Relaxed structures from a DFT study of I2 adsorbed on Si-terminated tetragonal WSi2(112)

They can include metastable forms and reference structures, such as a clean host or a free molecule. Learned potentials proposed many of the starting structures, and made any amorphous part.

A slab (I2Si60W24), relaxed in rev-vdW-DF2 with the first 48 atoms held:
86
Lattice="12.8777 0 0 -3.2607 9.6582 0 0 0 27.5" pbc="T T F"
Si 3.079 3.092 6
Si 9.518 3.092 6
Si -0.154 6.311 6
Si 6.285 6.311 6
Si 3.051 9.531 6
Si 9.49 9.531 6
Si 5.51 2.3 6.67
Si 11.949 2.3 6.67
Si 2.276 5.519 6.67
Si 8.715 5.519 6.67
Si -0.957 8.739 6.67
Si 5.482 8.739 6.67
W 1.479 1.485 7.322
W 7.918 1.485 7.322
W 4.685 4.705 7.322
W 11.124 4.705 7.322
W 1.451 7.924 7.322
W 7.89 7.924 7.322
Si 3.887 0.671 7.973
Si 10.326 0.671 7.973
Si 0.654 3.89 7.973
Si 7.093 3.89 7.973
Si 3.86 7.109 7.973
Si 10.299 7.109 7.973
Si 3.085 3.098 8.643
Si 9.524 3.098 8.643
Si -0.148 6.317 8.643
Si 6.29 6.317 8.643
Si 3.057 9.537 8.643
Si 9.496 9.537 8.643
W 5.493 2.283 9.294
W 11.932 2.283 9.294
W 2.26 5.503 9.294
W 8.699 5.503 9.294
W -0.973 8.722 9.294
W 5.465 8.722 9.294
Si 1.462 1.468 9.946
Si 7.901 1.468 9.946
Si 4.668 4.688 9.946
Si 11.107 4.688 9.946
Si 1.435 7.907 9.946
Si 7.874 7.907 9.946
Si 3.893 0.676 10.616
Si 10.332 0.676 10.616
Si 0.66 3.896 10.616
Si 7.099 3.896 10.616
Si 3.866 7.115 10.616
Si 10.304 7.115 10.616
W 3.075 3.086 11.271
W 9.515 3.087 11.278
W -0.158 6.306 11.275
W 6.283 6.305 11.274
W 3.049 9.53 11.282
W 9.486 9.526 11.274
Si 5.494 2.314 11.842
Si 11.942 2.298 11.879
Si 2.275 5.515 11.879
Si 8.707 5.521 11.875
Si -0.967 8.739 11.873
Si 5.477 8.736 11.88
Si 11.121 4.671 12.743
Si 1.439 7.882 12.746
Si 1.465 1.449 12.757
Si 7.916 1.45 12.75
Si 4.672 4.658 12.78
Si 7.884 7.889 12.752
W 3.912 0.704 13.179
W 10.356 0.703 13.183
W 0.687 3.924 13.18
W 7.124 3.919 13.195
W 3.894 7.138 13.182
W 10.335 7.148 13.18
Si 3.085 3.032 13.896
Si 9.528 3.031 13.9
Si -0.142 6.255 13.897
Si 6.299 6.254 13.887
Si 3.06 9.439 13.896
Si 9.497 9.475 13.896
Si 5.789 2.086 14.317
Si -0.677 2.182 14.378
Si 2.525 5.399 14.383
Si 9 5.392 14.36
Si -0.702 8.621 14.36
Si 5.75 8.604 14.382
I 6.4 3.193 16.554
I 5.777 2.642 19.413

A slab (I2Si60W24), relaxed in rev-vdW-DF2 with the first 48 atoms held:
86
Lattice="12.8777 0 0 -3.2607 9.6582 0 0 0 27.5" pbc="T T F"
Si 3.079 3.092 6
Si 9.518 3.092 6
Si -0.154 6.311 6
Si 6.285 6.311 6
Si 3.051 9.531 6
Si 9.49 9.531 6
Si 5.51 2.3 6.67
Si 11.949 2.3 6.67
Si 2.276 5.519 6.67
Si 8.715 5.519 6.67
Si -0.957 8.739 6.67
Si 5.482 8.739 6.67
W 1.479 1.485 7.322
W 7.918 1.485 7.322
W 4.685 4.705 7.322
W 11.124 4.705 7.322
W 1.451 7.924 7.322
W 7.89 7.924 7.322
Si 3.887 0.671 7.973
Si 10.326 0.671 7.973
Si 0.654 3.89 7.973
Si 7.093 3.89 7.973
Si 3.86 7.109 7.973
Si 10.299 7.109 7.973
Si 3.085 3.098 8.643
Si 9.524 3.098 8.643
Si -0.148 6.317 8.643
Si 6.29 6.317 8.643
Si 3.057 9.537 8.643
Si 9.496 9.537 8.643
W 5.493 2.283 9.294
W 11.932 2.283 9.294
W 2.26 5.503 9.294
W 8.699 5.503 9.294
W -0.973 8.722 9.294
W 5.465 8.722 9.294
Si 1.462 1.468 9.946
Si 7.901 1.468 9.946
Si 4.668 4.688 9.946
Si 11.107 4.688 9.946
Si 1.435 7.907 9.946
Si 7.874 7.907 9.946
Si 3.893 0.676 10.616
Si 10.332 0.676 10.616
Si 0.66 3.896 10.616
Si 7.099 3.896 10.616
Si 3.866 7.115 10.616
Si 10.304 7.115 10.616
W 3.075 3.087 11.274
W 9.516 3.091 11.282
W -0.157 6.306 11.278
W 6.281 6.306 11.271
W 3.048 9.526 11.274
W 9.488 9.524 11.274
Si 8.699 5.534 11.841
Si 5.5 2.299 11.873
Si 11.944 2.296 11.879
Si 2.27 5.517 11.879
Si -0.965 8.741 11.875
Si 5.481 8.734 11.879
Si 7.905 1.443 12.748
Si 1.449 7.891 12.744
Si 1.472 1.45 12.753
Si 4.671 4.668 12.756
Si 11.121 4.67 12.75
Si 7.877 7.877 12.782
W 3.924 0.709 13.18
W 10.361 0.698 13.182
W 0.684 3.922 13.183
W 7.117 3.922 13.179
W 3.892 7.143 13.18
W 10.329 7.139 13.195
Si 3.086 3.038 13.896
Si 9.527 3.002 13.896
Si -0.144 6.252 13.9
Si 6.291 6.252 13.896
Si 3.064 9.476 13.896
Si 9.505 9.474 13.887
Si 8.992 5.307 14.315
Si -0.665 2.167 14.381
Si 5.757 2.187 14.36
Si 2.523 5.405 14.377
Si -0.678 8.614 14.36
Si 5.725 8.621 14.382
I 9.601 6.403 16.549
I 8.907 5.741 19.372

A slab (I2Si60W24), relaxed in rev-vdW-DF2 with the first 48 atoms held:
86
Lattice="12.8777 0 0 -3.2607 9.6582 0 0 0 27.5" pbc="T T F"
Si 3.079 3.092 6
Si 9.518 3.092 6
Si -0.154 6.311 6
Si 6.285 6.311 6
Si 3.051 9.531 6
Si 9.49 9.531 6
Si 5.51 2.3 6.67
Si 11.949 2.3 6.67
Si 2.276 5.519 6.67
Si 8.715 5.519 6.67
Si -0.957 8.739 6.67
Si 5.482 8.739 6.67
W 1.479 1.485 7.322
W 7.918 1.485 7.322
W 4.685 4.705 7.322
W 11.124 4.705 7.322
W 1.451 7.924 7.322
W 7.89 7.924 7.322
Si 3.887 0.671 7.973
Si 10.326 0.671 7.973
Si 0.654 3.89 7.973
Si 7.093 3.89 7.973
Si 3.86 7.109 7.973
Si 10.299 7.109 7.973
Si 3.085 3.098 8.643
Si 9.524 3.098 8.643
Si -0.148 6.317 8.643
Si 6.29 6.317 8.643
Si 3.057 9.537 8.643
Si 9.496 9.537 8.643
W 5.493 2.283 9.294
W 11.932 2.283 9.294
W 2.26 5.503 9.294
W 8.699 5.503 9.294
W -0.973 8.722 9.294
W 5.465 8.722 9.294
Si 1.462 1.468 9.946
Si 7.901 1.468 9.946
Si 4.668 4.688 9.946
Si 11.107 4.688 9.946
Si 1.435 7.907 9.946
Si 7.874 7.907 9.946
Si 3.893 0.676 10.616
Si 10.332 0.676 10.616
Si 0.66 3.896 10.616
Si 7.099 3.896 10.616
Si 3.866 7.115 10.616
Si 10.304 7.115 10.616
W 3.085 3.087 11.264
W 9.512 3.096 11.27
W -0.16 6.314 11.269
W 6.286 6.307 11.268
W 3.047 9.528 11.27
W 9.497 9.527 11.268
Si 5.5 2.301 11.876
Si 11.95 2.301 11.866
Si 2.277 5.519 11.874
Si 8.708 5.519 11.873
Si -0.966 8.739 11.875
Si 5.478 8.738 11.87
Si 7.911 1.448 12.76
Si 1.458 1.463 12.789
Si 4.672 4.674 12.767
Si 11.114 4.671 12.765
Si 1.435 7.893 12.753
Si 7.872 7.899 12.775
W 10.349 0.691 13.142
W 3.915 0.697 13.179
W 0.679 3.914 13.158
W 7.125 3.92 13.187
W 3.889 7.14 13.172
W 10.324 7.14 13.187
Si 3.076 3.049 13.883
Si 9.534 3.018 13.889
Si -0.147 6.261 13.887
Si 6.279 6.28 13.876
Si 3.069 9.463 13.889
Si 9.464 9.505 13.884
Si 5.753 2.169 14.365
Si 8.912 5.421 14.361
Si 2.428 5.463 14.358
Si -0.796 8.675 14.368
Si 12.091 2.248 14.467
Si 5.715 8.65 14.486
I -0.76 2.309 16.973
I 5.639 8.645 16.989

A slab (I2Si60W24), relaxed in rev-vdW-DF2 with the first 48 atoms held:
86
Lattice="12.8777 0 0 -3.2607 9.6582 0 0 0 27.5" pbc="T T F"
Si 3.079 3.092 6
Si 9.518 3.092 6
Si -0.154 6.311 6
Si 6.285 6.311 6
Si 3.051 9.531 6
Si 9.49 9.531 6
Si 5.51 2.3 6.67
Si 11.949 2.3 6.67
Si 2.276 5.519 6.67
Si 8.715 5.519 6.67
Si -0.957 8.739 6.67
Si 5.482 8.739 6.67
W 1.479 1.485 7.322
W 7.918 1.485 7.322
W 4.685 4.705 7.322
W 11.124 4.705 7.322
W 1.451 7.924 7.322
W 7.89 7.924 7.322
Si 3.887 0.671 7.973
Si 10.326 0.671 7.973
Si 0.654 3.89 7.973
Si 7.093 3.89 7.973
Si 3.86 7.109 7.973
Si 10.299 7.109 7.973
Si 3.085 3.098 8.643
Si 9.524 3.098 8.643
Si -0.148 6.317 8.643
Si 6.29 6.317 8.643
Si 3.057 9.537 8.643
Si 9.496 9.537 8.643
W 5.493 2.283 9.294
W 11.932 2.283 9.294
W 2.26 5.503 9.294
W 8.699 5.503 9.294
W -0.973 8.722 9.294
W 5.465 8.722 9.294
Si 1.462 1.468 9.946
Si 7.901 1.468 9.946
Si 4.668 4.688 9.946
Si 11.107 4.688 9.946
Si 1.435 7.907 9.946
Si 7.874 7.907 9.946
Si 3.893 0.676 10.616
Si 10.332 0.676 10.616
Si 0.66 3.896 10.616
Si 7.099 3.896 10.616
Si 3.866 7.115 10.616
Si 10.304 7.115 10.616
W 3.076 3.087 11.278
W 9.514 3.087 11.271
W -0.156 6.305 11.274
W 6.281 6.307 11.275
W 3.048 9.526 11.274
W 9.488 9.53 11.282
Si 11.933 2.314 11.843
Si 5.503 2.298 11.879
Si 2.268 5.522 11.875
Si 8.714 5.515 11.879
Si -0.962 8.735 11.88
Si 5.472 8.739 11.873
Si 4.682 4.672 12.743
Si 7.878 7.883 12.746
Si 7.904 1.449 12.756
Si 1.476 1.451 12.751
Si 11.111 4.658 12.78
Si 1.445 7.889 12.754
W 3.917 0.703 13.183
W 10.351 0.704 13.179
W 0.684 3.92 13.195
W 7.125 3.924 13.18
W 3.896 7.148 13.18
W 10.333 7.138 13.182
Si 3.089 3.032 13.9
Si 9.524 3.032 13.895
Si -0.14 6.255 13.887
Si 6.296 6.256 13.896
Si 9.499 9.441 13.895
Si 3.059 9.476 13.896
Si -0.652 2.088 14.319
Si 5.76 2.183 14.378
Si 2.56 5.392 14.36
Si 8.96 5.401 14.383
Si -0.693 8.607 14.382
Si 5.734 8.622 14.36
I -0.034 3.195 16.557
I -0.628 2.665 19.426
